Relaxed structures from a DFT study of W on Si's site in SiC (F-43m)

They can include metastable forms and reference structures, such as a clean host or a free molecule. Learned potentials proposed many of the starting structures, and made any amorphous part.

A periodic cell (C128Si127W, charge +2), relaxed in r2SCAN:
256
Lattice="-8.7134 8.7134 8.7134 8.7134 -8.7134 8.7134 8.7134 8.7134 -8.7134" pbc="T T T"
C 7.623 7.625 -7.624
Si 8.708 6.534 -6.536
Si 6.534 8.713 -6.535
C 7.623 5.446 -5.446
C 5.445 7.625 -5.446
C 9.801 7.624 -5.446
Si 8.712 4.359 -4.36
Si 6.535 6.537 -4.358
Si 10.881 6.534 -4.356
Si 4.36 8.712 -4.356
Si 8.708 8.715 -4.356
Si 6.533 10.89 -4.358
C 3.267 3.267 -3.267
C 7.623 3.27 -3.27
C 11.98 3.268 -3.268
C 5.445 5.447 -3.269
C 9.802 5.447 -3.268
C 3.269 7.624 -3.265
C 7.623 7.625 -3.268
C 5.445 9.802 -3.268
C 3.266 11.98 -3.268
Si 13.073 2.178 -2.18
Si 2.181 4.353 -2.174
Si 6.539 4.367 -2.188
Si 10.894 4.36 -2.181
Si 4.36 6.535 -2.176
Si 8.712 6.539 -2.18
Si 2.187 8.708 -2.168
Si 6.534 8.713 -2.178
Si 4.356 10.888 -2.18
C 11.982 1.089 -1.091
C 16.336 1.089 -1.088
C 1.088 3.267 -1.088
C 5.442 3.274 -1.096
C 9.804 3.27 -1.091
C 14.158 3.266 -1.087
C 3.267 5.446 -1.088
C 7.623 5.449 -1.091
C 1.09 7.624 -1.086
C 5.445 7.624 -1.088
C 9.8 7.624 -1.087
C 3.268 9.803 -1.087
C 7.623 9.802 -1.088
C 1.087 11.98 -1.089
C 5.444 11.978 -1.091
C 3.264 14.157 -1.091
Si 13.073 0.001 0
Si 17.421 -0.001 0
Si 2.168 2.179 0
Si 6.563 2.221 -0.042
Si 10.906 2.188 -0.01
Si 15.248 2.177 0.002
Si -0.001 4.355 0.004
Si 4.355 4.366 0
Si 8.722 4.372 -0.01
Si 2.179 6.535 0.004
Si 6.535 6.54 0
Si 0 8.712 0.005
Si 4.357 8.712 0.002
Si 8.711 8.714 0.002
Si 2.175 10.888 0
Si 6.533 10.887 0
Si 4.346 13.055 -0.01
Si 2.162 15.238 -0.01
C 11.981 -1.089 1.09
C 1.087 1.089 1.09
C 5.406 1.128 1.051
C 9.809 1.092 1.087
C 14.158 1.089 1.09
C -1.091 3.267 1.09
C 3.26 3.274 1.087
C 7.626 3.275 1.087
C 11.982 3.27 1.089
C 1.087 5.447 1.09
C 5.445 5.447 1.09
C 9.803 5.449 1.089
C -1.091 7.625 1.09
C 3.267 7.624 1.09
C 7.623 7.624 1.09
C 1.088 9.802 1.09
C 5.445 9.803 1.09
C -1.091 11.98 1.09
C 3.264 11.978 1.089
C 1.085 14.157 1.089
Si 8.755 2.221 2.15
Si 13.073 -2.179 2.18
Si 2.163 0 2.179
W 6.534 0 2.179
Si 10.905 0 2.179
Si -0.006 2.179 2.18
Si 4.313 2.221 2.208
Si 13.073 2.179 2.178
Si -2.179 4.357 2.179
Si 2.167 4.367 2.184
Si 6.534 4.371 2.179
Si 10.901 4.367 2.173
Si -0.003 6.537 2.18
Si 4.355 6.54 2.18
Si 8.713 6.539 2.178
Si -2.179 8.713 2.179
Si 2.177 8.713 2.179
Si 6.534 8.713 2.179
Si -0.003 10.89 2.178
Si 4.355 10.887 2.178
Si -2.179 13.07 2.179
Si 2.167 13.06 2.173
C 11.982 -3.27 3.268
C 5.406 -1.128 3.307
C 9.809 -1.092 3.271
C -1.09 1.089 3.268
C 3.259 1.092 3.271
C 7.662 1.128 3.307
C 11.981 1.089 3.268
C -3.268 3.267 3.267
C 1.085 3.27 3.268
C 5.442 3.275 3.271
C 9.808 3.274 3.271
C -1.091 5.446 3.268
C 3.264 5.449 3.268
C 7.623 5.447 3.268
C -3.268 7.625 3.268
C 1.088 7.625 3.268
C 5.445 7.624 3.268
C -1.091 9.802 3.268
C 3.267 9.802 3.267
C -3.268 11.98 3.268
C 1.087 11.979 3.268
C 5.445 11.98 3.268
C 3.26 14.152 3.271
Si 6.563 -2.221 4.399
Si 10.906 -2.188 4.367
Si 4.313 0.029 4.399
Si 8.755 -0.029 4.399
Si 2.162 2.188 4.367
Si 6.505 2.221 4.399
Si 10.9 2.179 4.358
Si -0.005 4.359 4.357
Si 4.346 4.372 4.367
Si 8.713 4.366 4.358
Si 13.069 4.355 4.353
Si -2.181 6.534 4.353
Si 2.175 6.539 4.357
Si 6.533 6.539 4.358
Si 10.888 6.535 4.353
Si 0 8.715 4.353
Si 4.357 8.714 4.355
Si 8.711 8.712 4.355
Si -2.178 10.893 4.353
Si 2.179 10.892 4.353
Si 6.535 10.887 4.358
Si -4.354 13.068 4.357
Si 4.355 13.061 4.358
C 7.623 -5.449 5.448
C 9.804 -3.27 5.449
C 1.085 1.089 5.448
C -1.09 3.266 5.445
C 3.264 3.27 5.449
C -3.269 5.444 5.444
C 1.088 5.446 5.446
C 5.444 5.449 5.448
C 9.801 5.446 5.446
C -1.09 7.624 5.445
C 3.268 7.624 5.445
C 7.622 7.624 5.446
C -3.269 9.803 5.445
C 1.09 9.803 5.444
C 5.445 9.802 5.446
C 5.442 -3.274 5.453
C 3.26 -1.092 5.453
C 7.626 -1.092 5.453
C 5.442 1.092 5.453
C 9.808 1.092 5.453
C 7.626 3.274 5.453
Si 8.712 -6.539 6.538
Si 6.539 -4.367 6.545
Si 4.355 -2.179 6.545
Si 2.167 0.005 6.545
Si -0.005 2.178 6.538
Si 8.713 2.179 6.545
Si -2.185 4.347 6.526
Si 2.174 4.36 6.539
Si 6.529 4.367 6.545
Si 10.887 4.353 6.532
Si -4.368 6.525 6.52
Si 0 6.534 6.526
Si 4.356 6.539 6.538
Si 8.708 6.535 6.533
Si -2.179 8.713 6.521
Si 2.187 8.719 6.526
Si 6.534 8.713 6.535
Si -4.358 10.892 6.526
Si 0.009 10.902 6.52
Si 8.722 -2.188 6.551
Si 6.534 0 6.55
Si 4.346 2.188 6.551
C 3.267 -3.267 7.625
C 7.623 -3.27 7.627
C 5.445 -1.089 7.625
C 3.264 1.09 7.627
C 7.623 1.089 7.625
C 1.088 3.268 7.625
C 5.444 3.27 7.627
C -1.087 5.439 7.618
C 3.266 5.446 7.625
C 7.623 5.447 7.626
C -3.271 7.621 7.617
C 1.095 7.621 7.618
C 5.445 7.625 7.625
C 9.799 7.624 7.623
C -5.454 9.805 7.618
C -1.087 9.805 7.617
Si 4.36 -4.355 8.714
Si 2.179 -2.174 8.714
Si 6.535 -2.179 8.718
Si 4.355 0.001 8.718
Si 2.175 2.178 8.718
Si 6.533 2.179 8.718
Si 0 4.347 8.713
Si 4.356 4.359 8.718
Si 8.708 4.355 8.714
Si -2.208 6.493 8.671
Si 2.187 6.534 8.713
Si 6.533 6.537 8.715
Si -4.4 8.684 8.671
Si 0.041 8.742 8.671
C 5.445 -3.267 9.803
C 3.267 -1.089 9.803
C 1.088 1.089 9.804
C 5.445 1.089 9.803
C -1.09 3.267 9.803
C 3.268 3.266 9.803
C -3.271 5.439 9.8
C 1.095 5.439 9.8
C 5.445 5.446 9.804
C -5.454 7.621 9.8
C -1.051 7.585 9.764
Si 4.357 -2.177 10.891
Si 2.177 0 10.892
Si 0 2.174 10.893
Si 4.357 2.177 10.893
Si -2.179 4.342 10.892
Si 2.187 4.347 10.897
Si -4.4 6.493 10.863
Si 0.041 6.493 10.921
C 3.268 -3.266 11.981
C 1.088 -1.089 11.981
C -1.091 1.089 11.981
C 3.267 1.089 11.981
C 1.09 3.265 11.982
C -1.088 5.439 11.984
Si 4.355 -0.001 13.066
Si 2.179 2.174 13.07
Si 0.009 4.342 13.081
C 3.264 -1.09 14.157
C 1.087 1.089 14.158
Si 2.167 -0.005 15.239

A periodic cell (C128Si127W, charge +1, net moment 1 μB), relaxed in r2SCAN:
256
Lattice="-8.7134 8.7134 8.7134 8.7134 -8.7134 8.7134 8.7134 8.7134 -8.7134" pbc="T T T"
Si 8.723 6.51 -6.51
C 7.617 5.44 -5.44
C 5.443 11.982 -5.445
Si 4.356 4.358 -4.358
Si 8.714 4.352 -4.351
Si 13.07 4.355 -4.355
Si 6.529 6.536 -4.35
C 3.268 3.268 -3.268
C 7.624 3.267 -3.267
C 11.976 3.269 -3.269
C 5.444 5.446 -3.266
C 9.8 5.446 -3.267
C 3.26 7.624 -3.262
C 7.622 7.625 -3.268
C 5.443 9.802 -3.266
C 3.268 11.98 -3.267
Si 4.369 2.185 -2.185
Si 8.713 2.178 -2.178
Si 13.057 2.181 -2.18
Si 2.182 4.364 -2.183
Si 6.537 4.359 -2.178
Si 10.888 4.358 -2.177
Si 4.355 6.537 -2.177
Si 8.713 6.536 -2.177
Si 2.174 8.714 -2.174
Si 6.533 8.714 -2.176
Si 4.356 10.891 -2.176
Si 2.182 13.064 -2.177
C 3.278 1.094 -1.093
C 7.624 1.089 -1.089
C 11.976 1.09 -1.089
C 16.256 1.138 -1.138
C 1.089 3.269 -1.09
C 5.45 3.271 -1.09
C 9.8 3.268 -1.089
C 14.138 3.282 -1.091
C 3.268 5.447 -1.088
C 7.624 5.448 -1.089
C 11.974 5.451 -1.089
C 1.087 7.623 -1.087
C 5.445 7.625 -1.089
C 3.266 9.803 -1.088
C 7.624 9.801 -1.089
C 1.089 11.982 -1.088
W -0.001 0 0
Si 4.367 0 0
Si 8.712 0 0
Si 13.058 0 0
Si 2.218 2.215 -0.014
Si 6.538 2.18 0
Si 10.887 2.18 0.001
Si 15.207 2.215 0.015
Si -0.001 4.362 0
Si 4.369 4.367 -0.002
Si 8.712 4.358 0
Si 13.056 4.367 0.003
Si 2.178 6.536 0
Si 6.537 6.539 0
Si -0.001 8.713 0
Si 4.356 8.713 0
Si 2.178 10.89 0.001
Si -0.001 13.064 0
C 3.278 -1.094 1.094
C 7.624 -1.089 1.09
C 11.976 -1.09 1.09
C 16.256 -1.138 1.139
C 1.169 1.138 1.139
C 5.448 1.09 1.09
C 9.8 1.089 1.09
C 14.146 1.094 1.094
C -1.091 3.269 1.091
C 3.286 3.282 1.092
C 7.624 3.268 1.09
C 11.974 3.271 1.091
C 1.089 5.444 1.089
C 9.8 5.448 1.09
C 5.451 5.451 1.09
C -1.089 7.623 1.088
C 3.266 7.624 1.089
C 7.624 7.626 1.09
C 1.087 9.803 1.088
C 5.445 9.802 1.09
C 3.268 11.98 1.089
C 1.089 14.157 1.091
Si 4.369 -2.185 2.186
Si 8.713 -2.178 2.178
Si 13.057 -2.181 2.181
Si 2.218 -0.015 2.216
Si 6.538 -0.001 2.18
Si 10.887 0.001 2.18
Si 15.206 0.015 2.216
Si -0.011 2.203 2.203
Si 4.367 2.181 2.181
Si 8.712 2.178 2.178
Si 13.056 2.185 2.186
Si -2.185 4.364 2.184
Si 2.182 4.363 2.178
Si 6.536 4.358 2.177
Si 10.887 4.359 2.179
Si -0.001 6.536 2.178
Si 4.356 6.536 2.176
Si 8.712 6.536 2.178
Si -2.176 8.714 2.175
Si 2.174 8.713 2.175
Si 6.533 8.713 2.177
Si -0.001 10.891 2.178
Si 4.355 10.89 2.178
Si 2.182 13.063 2.184
C 3.268 -3.268 3.269
C 7.624 -3.267 3.268
C 11.976 -3.269 3.27
C 1.089 -1.091 3.27
C 5.45 -1.09 3.271
C 9.8 -1.089 3.269
C 14.138 -1.092 3.283
C -1.091 1.091 3.27
C 3.286 1.092 3.283
C 7.624 1.089 3.269
C 11.974 1.09 3.271
C 1.094 3.273 3.273
C 5.449 3.269 3.27
C 9.801 3.267 3.268
C -1.089 5.446 3.268
C 3.267 5.447 3.268
C 7.624 5.446 3.268
C -3.263 7.624 3.263
C 1.087 7.624 3.266
C 5.443 7.624 3.267
C -1.089 9.803 3.266
C 3.26 9.803 3.263
C 7.622 9.802 3.269
C -3.27 11.98 3.268
C 1.087 11.981 3.268
C 5.444 11.981 3.267
Si 6.529 6.53 4.35
Si -4.344 8.716 4.346
Si 4.342 8.711 4.346
Si 8.714 -4.352 4.352
Si 2.182 -2.184 4.365
Si 6.537 -2.179 4.36
Si 10.888 -2.177 4.358
Si -0.001 0 4.363
Si 4.369 -0.003 4.368
Si 8.712 0 4.359
Si 13.056 0.003 4.368
Si -2.185 2.184 4.365
Si 2.182 2.178 4.363
Si 6.536 2.177 4.358
Si 10.887 2.179 4.36
Si -4.358 4.358 4.358
Si -0.003 4.362 4.362
Si 4.355 4.355 4.356
Si 8.71 4.352 4.352
Si -2.177 6.536 4.356
Si 2.174 6.534 4.355
Si -0.001 8.713 4.356
Si -2.176 10.892 4.355
Si 2.175 10.89 4.356
Si 6.529 10.891 4.351
C 7.617 -5.44 5.441
C 5.444 -3.267 5.446
C 9.8 -3.267 5.447
C 3.268 -1.089 5.447
C 7.624 -1.09 5.449
C 1.089 1.089 5.445
C 9.8 1.09 5.448
C -1.089 3.267 5.446
C 3.268 3.268 5.447
C 7.624 3.267 5.447
C -3.265 5.444 5.445
C 1.087 5.446 5.447
C 5.443 5.445 5.446
C 9.807 5.44 5.441
C -5.427 7.622 5.431
C -1.089 7.624 5.445
C 3.261 7.623 5.443
C 7.622 7.623 5.444
C -3.263 9.804 5.443
C 1.087 9.803 5.445
C 5.425 9.805 5.432
C 5.451 1.089 5.452
Si 8.723 -6.51 6.511
Si 6.529 -4.351 6.536
Si 4.355 -2.178 6.538
Si 8.713 -2.177 6.537
Si 2.178 -0.001 6.537
Si 6.537 -0.001 6.539
Si -0.001 2.177 6.537
Si 4.356 2.176 6.536
Si 8.712 2.177 6.537
Si 6.529 4.349 6.53
Si -2.177 4.356 6.537
Si 2.174 4.354 6.535
Si -4.346 6.533 6.533
Si -0.002 6.535 6.536
Si 4.342 6.528 6.529
Si 8.702 6.51 6.511
Si -6.495 8.728 6.498
Si -2.175 8.714 6.534
Si 2.173 8.713 6.534
Si 6.493 8.698 6.498
C 7.622 -3.269 7.625
C 1.087 -1.087 7.624
C 5.445 -1.089 7.625
C 3.266 1.088 7.624
C 7.624 1.09 7.626
C -3.263 3.262 7.624
C 1.087 3.265 7.624
C 5.443 3.267 7.625
C -5.427 5.431 7.622
C -1.089 5.445 7.625
C 3.261 5.443 7.624
C 7.622 5.444 7.623
C -7.544 7.575 7.575
C -3.265 7.624 7.624
C 1.087 7.624 7.625
C 5.433 7.62 7.62
Si 2.174 -2.175 8.714
Si 6.533 -2.177 8.714
Si -0.001 0 8.714
Si 4.356 0 8.714
Si -2.176 2.175 8.714
Si 2.174 2.175 8.713
Si 6.533 2.177 8.713
Si -4.344 4.346 8.717
Si 4.342 4.346 8.711
Si -0.001 4.355 8.714
Si -6.495 6.498 8.729
Si -2.175 6.534 8.715
Si 2.173 6.534 8.713
Si 6.493 6.498 8.699
C 5.443 -3.267 9.803
C 3.266 -1.088 9.803
C 1.087 1.087 9.804
C 5.445 1.089 9.802
C -1.089 3.265 9.804
C 3.26 3.262 9.803
C 7.622 3.269 9.802
C -3.263 5.443 9.804
C 1.087 5.445 9.803
C 5.425 5.431 9.805
Si 4.356 -2.176 10.891
Si 2.178 0.001 10.891
Si -0.001 2.177 10.891
Si 4.355 2.178 10.89
Si -2.176 4.354 10.893
Si 2.175 4.356 10.891
Si 6.529 4.351 10.892
C 3.268 -3.268 11.98
C 1.089 -1.089 11.983
C 3.268 1.089 11.981
C 1.087 3.267 11.981
Si 2.182 -2.178 13.064
Si -0.001 0 13.065
Si 2.182 2.184 13.063
C 1.089 1.091 14.158

A periodic cell (C128Si127W, net moment 2 μB), relaxed in r2SCAN:
256
Lattice="-8.7134 8.7134 8.7134 8.7134 -8.7134 8.7134 8.7134 8.7134 -8.7134" pbc="T T T"
C 7.542 7.543 -7.542
Si 8.711 6.507 -6.507
Si 6.507 8.711 -6.507
C 7.619 5.425 -5.425
C 5.425 7.62 -5.425
Si 4.355 4.356 -4.355
Si 8.713 4.346 -4.346
Si 6.53 6.531 -4.35
Si 4.346 8.713 -4.346
C 3.267 3.267 -3.267
C 7.624 3.261 -3.261
C 11.976 3.27 -3.27
C 5.443 5.443 -3.263
C 9.801 5.445 -3.266
C 3.26 7.624 -3.261
C 7.623 7.624 -3.268
C 5.444 9.802 -3.266
C 3.27 11.977 -3.27
Si 4.36 2.18 -2.18
Si 8.713 2.175 -2.175
Si 13.063 2.182 -2.182
Si 2.179 4.36 -2.18
Si 6.535 4.355 -2.176
Si 10.89 4.358 -2.177
Si 4.355 6.536 -2.176
Si 8.713 6.535 -2.178
Si 2.174 8.714 -2.175
Si 6.535 8.713 -2.178
Si 4.357 10.89 -2.177
Si 2.182 13.063 -2.182
C 3.27 1.091 -1.09
C 7.623 1.088 -1.087
C 11.981 1.09 -1.089
C 1.09 3.27 -1.09
C 5.447 3.269 -1.088
C 9.802 3.267 -1.088
C 3.268 5.448 -1.088
C 7.624 5.446 -1.089
C 1.087 7.624 -1.087
C 5.446 7.625 -1.089
C 3.266 9.803 -1.088
C 1.089 11.981 -1.089
W -0.001 0 0
Si 4.357 0 0
Si 8.713 0 0
Si 13.069 0 0
Si 2.206 2.206 0.002
Si 6.534 2.178 0
Si 10.891 2.178 0
Si -0.001 4.357 0
Si 4.366 4.367 0
Si 8.713 4.357 0
Si 2.178 6.535 0
Si 6.538 6.538 0
Si -0.001 8.713 0
Si 4.356 8.713 0
Si 2.178 10.892 0
Si -0.001 13.07 0
C 3.27 -1.091 1.091
C 7.623 -1.088 1.088
C 11.981 -1.09 1.09
C 5.445 1.09 1.09
C 9.802 1.088 1.088
C 14.156 1.091 1.091
C -1.091 3.27 1.091
C 3.288 3.288 1.094
C 7.624 3.267 1.089
C 11.979 3.269 1.089
C 1.089 5.445 1.09
C 9.801 5.446 1.09
C 5.452 5.452 1.089
C -1.088 7.624 1.088
C 3.266 7.624 1.089
C 7.625 7.626 1.09
C 1.087 9.803 1.088
C 5.446 9.802 1.09
C -1.09 11.981 1.09
C 3.268 11.979 1.089
C 1.09 14.156 1.091
C 1.17 1.171 1.171
Si 4.36 -2.18 2.18
Si 8.713 -2.175 2.175
Si 13.063 -2.182 2.183
Si 2.206 0.002 2.206
Si 6.534 0 2.178
Si 10.891 0 2.178
Si 0.001 2.206 2.206
Si 4.363 2.182 2.183
Si 8.713 2.175 2.175
Si 13.066 2.18 2.18
Si -2.181 4.36 2.18
Si 2.182 4.364 2.183
Si 6.536 4.358 2.178
Si 10.89 4.355 2.177
Si 0 6.535 2.178
Si 4.357 6.537 2.178
Si 8.713 6.535 2.179
Si -2.176 8.714 2.175
Si 2.174 8.713 2.175
Si 6.535 8.714 2.179
Si -0.001 10.892 2.178
Si 4.355 10.891 2.177
Si -2.183 13.063 2.183
Si 2.179 13.066 2.18
C 3.267 -3.267 3.268
C 7.624 -3.261 3.261
C 11.976 -3.27 3.27
C 1.09 -1.091 3.271
C 5.447 -1.089 3.269
C 9.802 -1.088 3.267
C -1.091 1.091 3.271
C 3.288 1.094 3.288
C 7.624 1.088 3.267
C 11.979 1.089 3.269
C -3.268 3.267 3.267
C 1.093 3.288 3.288
C 5.449 3.27 3.27
C 9.802 3.261 3.261
C -1.089 5.447 3.269
C 3.27 5.45 3.27
C 7.624 5.445 3.266
C -3.262 7.624 3.261
C 1.088 7.624 3.267
C 5.444 7.625 3.266
C -1.089 9.803 3.267
C 3.26 9.802 3.261
C -3.271 11.977 3.27
C 1.088 11.979 3.269
Si 8.713 -4.346 4.347
Si 8.713 4.346 4.347
Si -4.347 8.713 4.347
Si 4.346 8.714 4.347
Si 4.355 -4.356 4.356
Si 2.179 -2.18 4.361
Si 6.535 -2.177 4.356
Si 10.89 -2.177 4.358
Si -0.001 0 4.357
Si 4.366 0 4.367
Si 8.713 0 4.357
Si -2.181 2.18 4.361
Si 2.182 2.182 4.364
Si 6.536 2.177 4.358
Si 10.89 2.177 4.356
Si -4.356 4.356 4.356
Si 0 4.367 4.367
Si 4.357 4.358 4.358
Si -2.177 6.536 4.356
Si 2.177 6.537 4.358
Si 6.533 6.533 4.353
Si -0.001 8.713 4.357
Si -2.178 10.89 4.358
Si 2.176 10.891 4.356
C 7.619 -5.425 5.426
C 5.443 -3.263 5.443
C 9.801 -3.266 5.445
C 3.268 -1.089 5.448
C 7.624 -1.089 5.447
C 1.089 1.09 5.446
C 9.801 1.089 5.447
C -1.089 3.269 5.448
C 7.624 3.266 5.445
C -3.264 5.443 5.443
C 5.446 5.446 5.446
C 9.807 5.425 5.426
C -5.426 7.62 5.426
C -1.09 7.625 5.447
C 3.265 7.625 5.445
C 7.622 7.623 5.443
C -3.266 9.802 5.445
C 1.089 9.802 5.447
C 5.425 9.807 5.426
C 5.452 1.089 5.453
C 3.27 3.27 5.45
C 1.088 5.452 5.453
Si 8.711 -6.507 6.508
Si 6.53 -4.35 6.531
Si 4.355 -2.177 6.536
Si 8.713 -2.178 6.536
Si 2.178 0 6.535
Si 6.538 0 6.539
Si 0 2.178 6.535
Si 4.357 2.177 6.537
Si 8.713 2.178 6.536
Si -2.177 4.355 6.536
Si 2.177 4.358 6.537
Si 6.533 4.353 6.534
Si -4.35 6.531 6.531
Si -0.001 6.538 6.539
Si 4.352 6.533 6.534
Si 8.715 6.507 6.508
Si -6.508 8.711 6.508
Si -2.179 8.713 6.536
Si 2.178 8.714 6.536
Si 6.507 8.715 6.508
C 7.542 -7.543 7.543
C -7.543 7.543 7.543
C 5.425 -5.425 7.62
C 3.26 -3.261 7.625
C 7.623 -3.268 7.624
C 1.087 -1.088 7.624
C 5.446 -1.089 7.625
C -1.088 1.088 7.624
C 3.266 1.088 7.624
C 7.625 1.09 7.626
C -3.262 3.261 7.625
C 1.088 3.267 7.624
C 5.444 3.266 7.625
C -5.426 5.425 7.62
C -1.09 5.446 7.625
C 3.265 5.445 7.625
C 7.622 5.443 7.623
C -3.269 7.624 7.624
C 1.089 7.626 7.626
C 5.442 7.623 7.623
Si 6.507 -6.507 8.712
Si 4.346 -4.346 8.713
Si 2.174 -2.175 8.714
Si 6.535 -2.178 8.714
Si -0.001 0 8.714
Si 4.356 0 8.714
Si -2.176 2.175 8.714
Si 2.174 2.175 8.714
Si 6.535 2.178 8.714
Si -4.347 4.346 8.713
Si 4.346 4.346 8.714
Si -0.001 4.357 8.714
Si -6.508 6.507 8.712
Si -2.179 6.535 8.714
Si 2.178 6.535 8.714
Si 6.507 6.507 8.716
C 5.444 -3.266 9.802
C 3.266 -1.088 9.803
C 1.087 1.088 9.803
C 5.446 1.089 9.802
C -1.089 3.267 9.803
C 3.26 3.261 9.803
C -3.267 5.445 9.802
C 1.089 5.446 9.802
C 5.425 5.425 9.807
Si 4.357 -2.177 10.89
Si 2.178 0 10.892
Si -0.001 2.178 10.892
Si 4.355 2.177 10.891
Si -2.178 4.358 10.89
Si 2.176 4.355 10.891
C 3.27 -3.27 11.977
C 1.089 -1.09 11.982
C -1.09 1.09 11.982
C 3.268 1.089 11.98
C -3.271 3.27 11.977
C 1.088 3.269 11.98
Si 2.182 -2.182 13.064
Si -0.001 0 13.07
Si -2.183 2.182 13.064
Si 2.179 2.18 13.067
C 1.09 1.091 14.157
